Relaxed structures from a DFT study of the asymmetric 40° grain boundary (8 -5 2)/(1 -3 1) in L10 TiAl

They can include metastable forms and reference structures, such as a clean host or a free molecule. Learned potentials proposed many of the starting structures, and made any amorphous part.

A form of the boundary (102 Al and 102 Ti atoms), relaxed in r2SCAN:
204
Lattice="7.4861 0 0.0028 0.2787 14.6863 -0.0006 -1.1434 7.3162 30.4896" pbc="T T T"
Al 0.139 7.343 0
Ti 7.125 10.15 0.159
Al 6.651 12.978 0.301
Ti 5.915 1.138 0.432
Al 5.437 3.97 0.569
Ti 4.943 6.779 0.735
Al 4.441 9.577 0.893
Ti 3.962 12.403 1.033
Al 3.22 0.562 1.165
Ti 2.75 3.397 1.303
Al 2.257 6.213 1.46
Ti 1.752 9.008 1.635
Al 1.265 11.831 1.763
Ti 0.81 14.679 1.895
Al 0.058 2.835 2.033
Ti 7.047 5.639 2.215
Al 6.556 8.444 2.377
Ti 6.06 11.252 2.513
Al 5.597 14.099 2.616
Ti 4.863 2.281 2.762
Al 4.37 5.089 2.936
Ti 3.876 7.877 3.101
Al 3.374 10.686 3.24
Ti 2.895 13.507 3.348
Al 2.178 1.682 3.5
Ti 1.684 4.525 3.625
Al 1.185 7.323 3.839
Ti 0.689 10.135 3.976
Al 0.207 12.956 4.1
Ti 6.949 1.135 4.193
Al 6.481 3.963 4.488
Ti 5.951 6.712 4.625
Al 5.498 9.558 4.744
Ti 4.99 12.381 4.811
Al 4.562 15.197 4.921
Ti 3.818 3.444 5.109
Al 3.327 6.162 5.425
Ti 2.763 8.946 5.48
Al 2.332 11.808 5.576
Ti 1.807 14.655 5.65
Al 1.132 2.777 5.824
Ti 0.681 5.687 6.035
Al 0.156 8.427 6.265
Ti 7.069 11.274 6.329
Al 6.663 14.062 6.418
Ti 5.92 2.208 6.576
Ti 4.92 7.91 6.984
Al 3.496 16.297 7.049
Ti 5.299 5.058 7.112
Al 4.446 10.691 7.136
Ti 3.978 13.51 7.147
Al 1.249 12.962 7.744
Ti 2.746 4.314 7.807
Ti 2.322 7.294 7.815
Ti 1.779 10.158 7.834
Al 0.086 3.933 7.893
Ti 1.035 15.827 8.408
Ti 7.238 6.703 8.541
Al 6.545 9.574 8.479
Al 5.638 15.128 8.558
Ti 6.258 12.386 9.116
Al 4.494 6.559 9.236
Al 3.39 11.9 9.263
Al 3.435 16.749 9.489
Ti 5.813 2.891 9.582
Al 1.217 8.641 10
Ti 4.013 9.274 10.008
Al 1.092 3.622 10.167
Al 1.22 13.563 10.202
Ti 3.968 14.245 10.515
Ti 3.727 4.41 10.628
Al 6.456 5.289 10.871
Al 6.54 10.275 10.958
Al 6.619 15.093 10.957
Ti 1.744 6.203 11.068
Ti 1.755 11.04 11.271
Ti 1.789 15.915 11.464
Al 4.434 11.81 11.713
Al 4.357 6.974 11.792
Al 4.505 16.687 11.888
Ti 7.048 7.761 12.055
Ti 7.052 12.662 12.202
Ti 7.13 17.539 12.271
Al 2.254 8.601 12.51
Al 2.097 3.674 12.691
Al 2.292 13.44 12.676
Ti 4.906 9.411 12.996
Ti 4.837 4.509 13.126
Ti 4.945 14.271 13.152
Al 0.037 5.338 13.434
Al 0.116 10.205 13.454
Al 0.15 15.069 13.567
Ti 2.7 6.145 13.852
Ti 2.774 11.014 13.934
Ti 2.826 15.864 14.061
Al 5.438 6.964 14.308
Al 5.467 11.805 14.373
Al 5.54 16.692 14.454
Ti 0.617 7.782 14.733
Ti 0.653 12.631 14.843
Ti 0.75 17.535 14.823
Al 3.177 3.657 15.245
Al 3.303 8.574 15.171
Al 3.329 13.427 15.319
Ti 5.98 9.37 15.647
Ti 5.883 4.466 15.667
Ti 6.016 14.219 15.757
Al 1.093 5.309 16.036
Al 1.166 10.196 16.117
Al 1.195 15.037 16.182
Ti 3.807 6.137 16.43
Ti 3.858 10.987 16.556
Ti 3.933 15.856 16.639
Al 6.483 6.932 16.923
Al 6.516 11.796 17.036
Al 6.596 16.663 17.056
Ti 1.687 7.73 17.338
Ti 1.796 17.492 17.365
Ti 1.727 12.59 17.494
Al 4.341 8.561 17.814
Al 4.535 18.327 17.8
Al 4.379 13.4 17.98
Ti -0.498 4.462 18.219
Ti -0.419 9.339 18.288
Ti -0.415 14.241 18.435
Al 2.127 5.314 18.603
Al 2.276 15.028 18.699
Al 2.198 10.191 18.778
Ti 4.844 6.086 19.026
Ti 4.878 10.961 19.22
Ti 4.888 15.798 19.423
Al 0.013 6.908 19.533
Al 0.093 11.726 19.533
Al 0.176 16.712 19.619
Ti 2.905 17.591 19.863
Ti 2.665 7.756 19.975
Al 5.413 8.438 20.289
Al 5.541 18.379 20.323
Ti 2.62 12.727 20.482
Al 5.416 13.36 20.491
Ti 0.819 19.11 20.908
Al 3.198 5.252 21.001
Al 3.243 10.101 21.227
Al 2.139 15.443 21.255
Ti 0.375 9.615 21.374
Al 0.995 6.873 21.933
Ti -0.606 15.298 21.949
Al 0.088 12.427 22.012
Ti 5.597 6.174 22.082
Al 6.547 18.068 22.598
Al 5.384 9.039 22.747
Ti 4.853 11.843 22.657
Ti 4.31 14.707 22.675
Ti 3.886 17.687 22.683
Ti 2.654 8.491 23.343
Al 3.137 5.704 23.442
Al 2.187 11.31 23.354
Ti 1.334 16.943 23.379
Ti 1.713 14.091 23.506
Ti 0.713 19.793 23.914
Al -0.03 7.939 24.072
Ti -0.436 10.727 24.161
Al 6.477 13.574 24.226
Ti 5.951 16.314 24.456
Al 5.5 19.224 24.666
Ti 4.825 7.347 24.84
Al 4.3 10.193 24.914
Ti 3.87 13.055 25.01
Al 3.306 15.839 25.065
Ti 2.814 18.557 25.381
Al 2.071 6.804 25.569
Ti 1.643 9.62 25.679
Al 1.135 12.443 25.746
Ti 0.682 15.289 25.865
Al 0.152 18.038 26.002
Ti -0.316 20.866 26.298
Al 6.426 9.045 26.391
Ti 5.943 11.866 26.514
Al 5.448 14.678 26.652
Ti 4.948 17.476 26.865
Al 4.455 20.319 26.99
Ti 3.738 8.494 27.142
Al 3.259 11.316 27.25
Ti 2.757 14.124 27.39
Al 2.263 16.913 27.555
Ti 1.769 19.72 27.728
Al 1.036 7.902 27.874
Ti 0.573 10.75 27.978
Al 0.077 13.557 28.113
Ti -0.415 16.362 28.275
Al 6.575 19.167 28.458
Ti 5.823 7.322 28.595
Al 5.368 10.17 28.728
Ti 4.881 12.993 28.855
Al 4.376 15.788 29.03
Ti 3.883 18.604 29.188
Al 3.412 21.439 29.325
Ti 2.67 9.598 29.457
Al 2.191 12.424 29.598
Ti 1.689 15.222 29.755
Al 1.195 18.031 29.921
Ti 0.718 20.863 30.058
Al -0.018 9.023 30.19
Ti -0.493 11.851 30.332

A form of the boundary (102 Al and 102 Ti atoms), relaxed in r2SCAN:
204
Lattice="7.4861 0 -0.0019 0.2787 14.6863 0.0072 -1.7526 -7.0157 30.4265" pbc="T T T"
Ti 7.12 10.147 0.151
Al 6.643 12.976 0.296
Ti 5.919 1.138 0.433
Al 5.444 3.972 0.574
Ti 4.943 6.778 0.74
Al 4.436 9.577 0.889
Ti 3.948 12.396 1.03
Al 3.22 0.56 1.161
Ti 2.756 3.405 1.308
Al 2.26 6.222 1.46
Ti 1.755 9.018 1.63
Al 1.255 11.826 1.766
Ti 0.524 -0.017 1.89
Al 0.06 2.833 2.035
Ti 7.056 5.638 2.213
Al 6.56 8.448 2.359
Ti 6.056 11.254 2.504
Al 5.308 -0.598 2.613
Ti 4.862 2.277 2.761
Al 4.375 5.097 2.937
Ti 3.876 7.885 3.103
Al 3.36 10.691 3.236
Ti 2.888 13.509 3.344
Al 2.168 1.676 3.476
Ti 1.689 4.533 3.631
Al 1.203 7.327 3.85
Ti 0.67 10.11 3.99
Al 0.193 12.937 4.11
Ti 6.932 1.115 4.179
Al 6.466 3.97 4.457
Ti 5.988 6.76 4.573
Al 5.488 9.575 4.708
Ti 4.971 12.359 4.817
Al 4.265 0.509 4.913
Ti 3.781 3.437 5.088
Al 3.349 6.188 5.449
Ti 2.789 9.005 5.468
Ti 1.523 -0.028 5.631
Al 2.303 11.807 5.582
Al 1.116 2.744 5.766
Ti 0.656 5.621 6.004
Al 0.21 8.359 6.325
Al 6.366 -0.626 6.422
Ti 7.027 11.188 6.374
Ti 5.868 2.241 6.518
Ti 4.945 7.953 6.867
Ti 3.661 -1.161 7.127
Al 3.198 1.604 7.064
Al 4.402 10.693 7.177
Ti 5.324 5.206 7.273
Al 0.93 -1.731 7.744
Ti 2.709 4.355 7.654
Al 0.045 3.816 7.805
Ti 1.75 10.156 7.868
Ti 2.647 7.289 8.083
Ti 0.703 1.135 8.31
Al 5.301 0.512 8.519
Ti 0.19 6.427 8.646
Al 6.504 9.523 8.562
Ti 6.139 12.43 9.018
Al 3.285 12.014 9.247
Al 5.145 7.172 9.355
Al 2.995 2.283 9.461
Ti 5.7 3.018 9.535
Al 1.145 8.694 10.028
Al 0.958 3.848 10.129
Ti 3.826 9.48 10.145
Al 0.758 -0.978 10.165
Ti 3.52 -0.245 10.434
Ti 3.624 4.783 10.364
Al 6.34 5.394 10.869
Al 6.166 0.596 10.951
Al 6.362 10.465 10.965
Ti 1.585 11.193 11.224
Ti 1.507 6.327 11.266
Ti 1.312 1.371 11.403
Al 3.986 -2.675 11.702
Al 4.07 2.223 11.813
Al 4.117 7.167 11.767
Ti 6.799 7.926 11.977
Ti 6.618 -1.833 12.18
Ti 6.729 3.045 12.25
Al 2.053 8.785 12.541
Al 1.848 -1.072 12.625
Al 1.97 3.858 12.617
Ti 4.648 4.716 13.024
Ti 4.723 9.594 13.001
Ti 4.485 -0.231 13.104
Al -0.146 5.512 13.445
Al -0.062 10.381 13.428
Al -0.298 0.57 13.536
Ti 2.539 6.318 13.899
Ti 2.595 11.202 13.903
Ti 2.38 1.383 13.974
Al 5.016 -2.685 14.345
Al 5.247 7.141 14.285
Al 5.093 2.206 14.382
Ti 0.421 7.952 14.704
Ti 0.201 -1.874 14.81
Ti 0.308 3.022 14.823
Al 3.002 3.843 15.215
Al 3.118 8.757 15.169
Al 2.886 -1.072 15.26
Ti 5.696 4.663 15.607
Ti 5.804 9.56 15.62
Ti 5.584 -0.266 15.726
Al 0.912 5.48 16.047
Al 0.758 0.545 16.144
Al 0.988 10.37 16.085
Ti 3.41 -3.517 16.526
Ti 3.465 1.368 16.531
Ti 3.624 6.302 16.455
Al 6.303 7.115 16.894
Al 6.066 -2.696 17.001
Al 6.15 2.173 16.984
Ti 1.52 7.917 17.325
Ti 1.282 -1.909 17.429
Ti 1.357 2.97 17.405
Al 4.034 3.827 17.812
Al 4.156 8.758 17.805
Al 3.952 -1.099 17.889
Ti -0.724 4.641 18.179
Ti -0.613 9.518 18.249
Ti -0.794 -0.241 18.452
Al 1.935 5.463 18.617
Al 1.888 0.518 18.662
Al 2.018 10.361 18.728
Ti 4.693 6.315 19.026
Ti 4.419 -3.507 19.205
Ti 4.498 1.359 19.164
Al -0.358 -2.779 19.464
Al -0.162 7.09 19.479
Al -0.336 2.292 19.561
Ti 2.485 7.931 19.995
Ti 2.38 2.903 20.065
Ti 2.178 -1.794 20.284
Al 5.047 3.838 20.301
Al 5.247 8.664 20.265
Al 4.86 -1.009 20.402
Ti 0.305 4.668 20.895
Al 3.01 5.402 20.968
Al 0.86 0.513 21.074
Al 2.72 -4.328 21.182
Ti -0.134 -4.744 21.412
Ti 5.815 1.258 21.783
Al -0.5 -1.837 21.868
Al 0.703 7.174 21.911
Ti 5.301 6.551 22.12
Ti 3.358 0.396 22.346
Ti 4.254 -2.47 22.562
Al 5.959 3.869 22.624
Al 5.075 9.417 22.686
Ti 3.296 3.331 22.775
Ti 0.68 2.48 23.156
Al 1.602 -3.007 23.253
Ti 2.343 8.847 23.302
Al 2.807 6.081 23.365
Ti 1.06 -0.267 23.562
Ti 0.137 5.445 23.911
Al -0.361 8.311 24.007
Ti -1.023 -3.502 24.056
Al 5.795 -0.673 24.105
Ti 5.349 2.065 24.425
Al 4.888 4.941 24.663
Al 3.701 -4.121 24.848
Ti 4.481 7.714 24.799
Ti 3.216 -1.32 24.961
Al 2.656 1.498 24.98
Ti 2.224 4.249 25.341
Al 1.74 7.176 25.516
Ti 1.033 -4.674 25.613
Al 0.516 -1.889 25.721
Ti 0.017 0.925 25.857
Al -0.462 3.716 25.973
Al 5.812 -5.251 26.32
Ti -0.928 6.571 26.25
Ti 5.334 -2.424 26.44
Al 4.802 0.358 26.58
Ti 4.315 3.152 26.798
Al 3.837 6.01 26.953
Ti 3.116 -5.823 27.086
Al 2.645 -3.006 27.194
Ti 2.129 -0.2 27.327
Al 1.629 2.589 27.493
Ti 1.143 5.408 27.669
Al 0.417 -6.402 27.809
Ti -0.051 -3.568 27.925
Al -0.556 -0.763 28.071
Ti -1.052 2.047 28.217
Al 5.945 4.853 28.395
Ti 5.481 7.703 28.539
Al 4.75 -4.141 28.664
Ti 4.25 -1.332 28.8
Al 3.745 1.464 28.97
Ti 3.249 4.281 29.121
Al 2.785 7.126 29.269
Ti 2.056 -4.711 29.4
Al 1.568 -1.891 29.541
Ti 1.062 0.907 29.69
Al 0.561 3.714 29.856
Ti 0.085 6.547 29.996
Al -0.639 -5.29 30.134
Ti -1.115 -2.461 30.279
Al -1.613 0.327 30.426

A form of the boundary (102 Al and 102 Ti atoms), relaxed in r2SCAN:
204
Lattice="7.4861 0 -0.0017 0.2787 14.6863 0.0099 -1.9049 -7.0081 30.5358" pbc="T T T"
Ti 7.115 10.158 0.153
Al 6.641 12.98 0.299
Ti 5.918 1.134 0.433
Al 5.448 3.963 0.576
Ti 4.944 6.777 0.735
Al 4.432 9.583 0.887
Ti 3.944 12.4 1.033
Al 3.22 0.555 1.168
Ti 2.761 3.398 1.315
Al 2.266 6.22 1.454
Ti 1.753 9.025 1.622
Al 1.252 11.833 1.772
Ti 0.524 -0.016 1.904
Al 0.069 2.826 2.04
Ti 7.069 5.639 2.196
Al 6.558 8.456 2.353
Ti 6.047 11.258 2.514
Al 5.305 -0.601 2.626
Ti 4.867 2.261 2.769
Al 4.392 5.085 2.929
Ti 3.872 7.877 3.088
Al 3.36 10.687 3.246
Ti 2.882 13.499 3.373
Al 2.174 1.679 3.495
Ti 1.715 4.556 3.628
Al 1.2 7.339 3.83
Ti 0.67 10.127 3.987
Al 0.191 12.938 4.134
Ti 6.934 1.093 4.2
Al 6.515 3.945 4.425
Ti 6.015 6.747 4.531
Al 5.484 9.553 4.713
Ti 4.971 12.357 4.843
Al 4.262 0.515 4.939
Ti 3.805 3.427 5.095
Al 3.351 6.208 5.41
Ti 2.775 8.97 5.48
Al 2.298 11.805 5.603
Ti 1.526 -0.005 5.667
Al 1.146 2.772 5.787
Ti 0.748 5.676 6.01
Al 0.176 8.39 6.321
Ti 6.978 11.169 6.418
Al 6.358 -0.626 6.454
Ti 5.89 2.198 6.53
Al 5.449 5.062 6.86
Ti 5.014 7.89 6.88
Al 3.204 1.636 7.107
Ti 3.646 -1.158 7.158
Al 4.39 10.625 7.237
Al 0.921 -1.718 7.79
Al 0.075 3.85 7.824
Ti 2.788 4.466 7.752
Ti 2.37 7.433 7.932
Ti 1.662 10.198 7.87
Ti 0.658 1.155 8.316
Al 5.28 0.52 8.563
Ti -0.049 6.483 8.635
Ti 6.475 9.359 8.645
Ti 6.118 12.369 8.975
Al 4.751 6.683 9.193
Al 3.267 11.987 9.275
Al 2.924 2.311 9.497
Ti 5.643 3.084 9.546
Al 1.135 8.688 10.055
Ti 3.803 9.409 10.143
Al 0.655 -0.948 10.205
Al 0.858 3.886 10.186
Ti 3.441 -0.259 10.446
Ti 3.537 4.656 10.636
Al 6.081 0.622 11.01
Al 6.256 5.438 10.985
Al 6.257 10.484 10.993
Ti 1.454 11.179 11.176
Ti 1.487 6.352 11.282
Ti 1.256 1.411 11.439
Al 3.879 -2.675 11.758
Al 4.12 7.146 11.817
Al 3.995 2.198 11.876
Ti 6.794 7.988 12.003
Ti 6.516 -1.834 12.23
Ti 6.629 3.042 12.305
Al 2.012 8.798 12.563
Al 1.75 -1.07 12.655
Al 1.87 3.865 12.709
Ti 4.666 9.595 13.043
Ti 4.39 -0.231 13.148
Ti 4.579 4.69 13.158
Al -0.206 5.53 13.496
Al -0.13 10.394 13.458
Al -0.382 0.567 13.581
Ti 2.481 6.339 13.934
Ti 2.511 11.206 13.943
Ti 2.29 1.38 14.045
Al 5.197 7.158 14.341
Al 4.923 -2.68 14.403
Al 5.011 2.191 14.457
Ti 0.373 7.973 14.749
Ti 0.107 -1.874 14.86
Ti 0.219 3.027 14.865
Al 3.062 8.775 15.223
Al 2.791 -1.076 15.317
Al 2.927 3.85 15.27
Ti 5.634 4.672 15.675
Ti 5.746 9.573 15.681
Ti 5.48 -0.274 15.791
Al 0.842 5.508 16.083
Al 0.93 10.379 16.137
Al 0.656 0.541 16.199
Ti 3.563 6.319 16.495
Ti 3.342 -3.507 16.597
Ti 3.372 1.36 16.606
Al 6.059 2.169 17.044
Al 6.236 7.132 16.959
Al 5.983 -2.695 17.083
Ti 1.275 3.009 17.383
Ti 1.463 7.93 17.392
Ti 1.187 -1.896 17.497
Al 3.983 3.834 17.831
Al 4.103 8.769 17.885
Al 3.841 -1.099 17.977
Ti -0.775 4.657 18.236
Ti -0.663 9.533 18.31
Ti -0.941 -0.289 18.537
Al 1.733 0.553 18.723
Al 1.858 5.501 18.664
Al 1.974 10.374 18.782
Ti 4.597 6.288 19.101
Ti 4.366 1.347 19.258
Ti 4.399 -3.48 19.364
Al -0.404 -2.785 19.547
Al -0.228 7.077 19.53
Al -0.403 2.261 19.555
Ti 2.316 3.043 19.904
Ti 2.412 7.959 20.094
Al 5.198 8.647 20.335
Ti 2.05 -1.71 20.397
Al 4.995 3.814 20.354
Al 4.718 -0.989 20.486
Ti 0.21 4.615 20.994
Al 2.929 5.388 21.043
Al 2.586 -4.288 21.265
Al 1.102 1.016 21.347
Ti -0.265 -4.67 21.565
Ti -0.622 -1.66 21.895
Ti 5.903 1.216 21.905
Al 0.573 7.179 21.977
Ti 5.195 6.544 22.224
Ti 3.483 0.266 22.608
Ti 4.191 -2.499 22.67
Al 5.778 3.849 22.716
Ti 3.065 3.233 22.789
Al 4.933 9.417 22.751
Al 1.463 -2.926 23.303
Al 2.649 6.063 23.433
Ti 2.207 8.857 23.382
Ti 0.839 -0.191 23.66
Al 0.405 2.638 23.68
Ti -0.037 5.501 24.01
Ti -1.125 -3.47 24.122
Al -0.505 8.325 24.086
Al 5.677 -0.691 24.219
Ti 5.105 2.023 24.53
Al 4.707 4.927 24.753
Al 3.555 -4.106 24.937
Ti 4.327 7.704 24.873
Ti 3.078 -1.271 25.061
Al 2.502 1.491 25.13
Ti 2.048 4.272 25.445
Al 1.591 7.184 25.601
Ti 0.882 -4.658 25.697
Al 0.369 -1.854 25.827
Ti -0.162 0.952 26.009
Al -0.662 3.754 26.116
Ti -1.081 6.606 26.34
Al 5.662 -5.239 26.407
Ti 5.183 -2.428 26.553
Al 4.653 0.36 26.711
Ti 4.138 3.143 26.912
Al 3.679 6.02 27.046
Ti 2.971 -5.8 27.167
Al 2.493 -2.988 27.294
Ti 1.981 -0.178 27.452
Al 1.462 2.614 27.611
Ti 0.986 5.439 27.771
Al 0.27 -6.387 27.904
Ti -0.194 -3.559 28.026
Al -0.705 -0.757 28.187
Ti -1.216 2.06 28.344
Al 5.784 4.873 28.5
Ti 5.329 7.715 28.636
Al 4.601 -4.134 28.768
Ti 4.1 -1.326 28.918
Al 3.587 1.479 29.086
Ti 3.092 4.301 29.225
Al 2.633 7.144 29.372
Ti 1.909 -4.701 29.507
Al 1.421 -1.884 29.653
Ti 0.909 0.922 29.805
Al 0.405 3.736 29.964
Ti -0.065 6.565 30.107
Al -0.788 -5.281 30.241
Ti -1.262 -2.459 30.387
Al -1.766 0.335 30.536

A form of the boundary (102 Al and 102 Ti atoms), relaxed in r2SCAN:
204
Lattice="7.4861 0 -0.0067 0.2787 14.6863 -0.0053 -1.8742 -6.9792 30.5451" pbc="T T T"
Al 0.139 7.343 0
Ti 7.114 10.158 0.154
Al 6.641 12.98 0.299
Ti 5.918 1.134 0.432
Al 5.449 3.963 0.576
Ti 4.944 6.777 0.735
Al 4.432 9.583 0.887
Ti 3.944 12.4 1.032
Al 3.22 0.555 1.168
Ti 2.761 3.399 1.315
Al 2.266 6.22 1.454
Ti 1.752 9.024 1.622
Al 1.252 11.833 1.772
Ti 0.524 -0.016 1.904
Al 0.069 2.826 2.04
Ti 7.069 5.64 2.196
Al 6.558 8.456 2.354
Ti 6.047 11.259 2.514
Al 5.304 -0.601 2.631
Ti 4.868 2.261 2.769
Al 4.392 5.086 2.929
Ti 3.871 7.876 3.09
Al 3.359 10.687 3.246
Ti 2.881 13.499 3.373
Al 2.175 1.679 3.495
Ti 1.716 4.557 3.629
Al 1.199 7.34 3.83
Ti 0.669 10.128 3.988
Al 0.191 12.938 4.134
Ti 6.934 1.093 4.2
Al 6.516 3.945 4.425
Ti 6.015 6.747 4.532
Al 5.483 9.553 4.712
Ti 4.97 12.357 4.843
Al 4.262 0.515 4.938
Ti 3.806 3.429 5.095
Al 3.35 6.208 5.41
Ti 2.773 8.971 5.48
Al 2.298 11.805 5.604
Ti 1.526 -0.005 5.667
Al 1.146 2.773 5.787
Ti 0.748 5.676 6.01
Al 0.175 8.39 6.321
Ti 6.977 11.168 6.419
Al 6.357 -0.626 6.454
Ti 5.891 2.199 6.531
Al 5.448 5.062 6.864
Ti 5.013 7.891 6.879
Al 3.204 1.638 7.106
Ti 3.646 -1.157 7.158
Al 4.389 10.626 7.238
Al 0.919 -1.717 7.789
Al 0.077 3.851 7.824
Ti 2.788 4.466 7.752
Ti 2.371 7.434 7.932
Ti 1.661 10.199 7.872
Ti 0.66 1.155 8.318
Al 5.281 0.52 8.563
Ti -0.047 6.482 8.637
Ti 6.473 9.357 8.647
Ti 6.119 12.37 8.979
Al 4.754 6.693 9.196
Al 3.267 11.988 9.276
Al 2.929 2.31 9.497
Ti 5.648 3.082 9.548
Al 1.136 8.689 10.056
Ti 3.805 9.409 10.145
Al 0.661 -0.95 10.205
Al 0.863 3.885 10.185
Ti 3.445 -0.26 10.449
Ti 3.543 4.656 10.633
Al 6.086 0.62 11.009
Al 6.26 5.437 10.985
Al 6.262 10.482 10.995
Ti 1.46 11.179 11.18
Ti 1.493 6.352 11.281
Ti 1.261 1.41 11.439
Al 3.884 -2.676 11.759
Al 4.124 7.145 11.819
Al 4 2.198 11.876
Ti 6.798 7.986 12.004
Ti 6.521 -1.835 12.231
Ti 6.634 3.041 12.305
Al 2.017 8.797 12.564
Al 1.755 -1.07 12.656
Al 1.876 3.864 12.708
Ti 4.671 9.594 13.044
Ti 4.396 -0.231 13.149
Ti 4.584 4.689 13.157
Al -0.201 5.529 13.496
Al -0.126 10.392 13.459
Al -0.377 0.566 13.581
Ti 2.485 6.338 13.935
Ti 2.516 11.205 13.944
Ti 2.296 1.38 14.044
Al 5.201 7.156 14.342
Al 4.928 -2.681 14.404
Al 5.016 2.19 14.457
Ti 0.377 7.971 14.75
Ti 0.112 -1.875 14.859
Ti 0.224 3.026 14.865
Al 3.066 8.774 15.224
Al 2.797 -1.077 15.317
Al 2.932 3.848 15.271
Ti 5.639 4.671 15.676
Ti 5.751 9.571 15.682
Ti 5.486 -0.275 15.791
Al 0.847 5.506 16.084
Al 0.935 10.378 16.137
Al 0.662 0.541 16.199
Ti 3.567 6.317 16.497
Ti 3.347 -3.508 16.597
Ti 3.378 1.359 16.606
Al 6.064 2.168 17.045
Al 6.24 7.131 16.961
Al 5.989 -2.696 17.082
Ti 1.28 3.007 17.384
Ti 1.467 7.928 17.392
Ti 1.192 -1.897 17.497
Al 3.987 3.833 17.833
Al 4.108 8.767 17.885
Al 3.846 -1.1 17.977
Ti -0.77 4.656 18.236
Ti -0.658 9.532 18.31
Ti -0.935 -0.29 18.537
Al 1.739 0.552 18.722
Al 1.863 5.499 18.665
Al 1.979 10.373 18.782
Ti 4.602 6.286 19.102
Ti 4.37 1.344 19.26
Ti 4.403 -3.482 19.361
Al -0.399 -2.786 19.546
Al -0.222 7.077 19.532
Al -0.397 2.26 19.556
Ti 2.32 3.041 19.908
Ti 2.418 7.957 20.092
Al 5.202 8.646 20.336
Ti 2.058 -1.713 20.396
Al 5 3.811 20.356
Al 4.727 -0.992 20.485
Ti 0.216 4.614 20.993
Al 2.934 5.387 21.044
Al 2.596 -4.292 21.265
Al 1.109 1.003 21.345
Ti -0.256 -4.674 21.562
Ti -0.61 -1.66 21.894
Ti 5.91 1.214 21.904
Al 0.583 7.176 21.978
Ti 5.203 6.541 22.223
Ti 3.492 0.263 22.609
Ti 4.202 -2.502 22.669
Al 5.786 3.846 22.717
Ti 3.075 3.231 22.789
Al 4.944 9.414 22.753
Al 1.474 -2.93 23.303
Al 2.659 6.059 23.435
Ti 2.218 8.853 23.383
Ti 0.85 -0.194 23.662
Al 0.416 2.634 23.677
Ti -0.027 5.498 24.01
Ti -1.114 -3.472 24.122
Al -0.494 8.323 24.087
Al 5.688 -0.693 24.22
Ti 5.115 2.02 24.531
Al 4.717 4.924 24.754
Al 3.565 -4.109 24.937
Ti 4.338 7.702 24.874
Ti 3.09 -1.274 25.061
Al 2.513 1.489 25.131
Ti 2.057 4.268 25.446
Al 1.602 7.182 25.603
Ti 0.893 -4.66 25.698
Al 0.38 -1.856 25.829
Ti -0.151 0.95 26.009
Al -0.652 3.751 26.116
Ti -1.071 6.604 26.341
Al 5.673 -5.241 26.407
Ti 5.194 -2.431 26.553
Al 4.664 0.357 26.711
Ti 4.147 3.14 26.912
Al 3.689 6.017 27.046
Ti 2.982 -5.802 27.168
Al 2.504 -2.991 27.295
Ti 1.992 -0.18 27.451
Al 1.471 2.611 27.612
Ti 0.996 5.436 27.772
Al 0.559 8.297 27.91
Ti -0.183 -3.562 28.027
Al -0.694 -0.759 28.187
Ti -1.206 2.057 28.345
Al 5.794 4.87 28.501
Ti 5.34 7.713 28.637
Al 4.612 -4.136 28.769
Ti 4.111 -1.328 28.919
Al 3.597 1.476 29.087
Ti 3.102 4.298 29.226
Al 2.643 7.141 29.373
Ti 1.919 -4.703 29.509
Al 1.432 -1.886 29.654
Ti 0.919 0.919 29.806
Al 0.415 3.734 29.965
Ti -0.055 6.562 30.109
Al -0.777 -5.283 30.242
Ti -1.251 -2.462 30.387
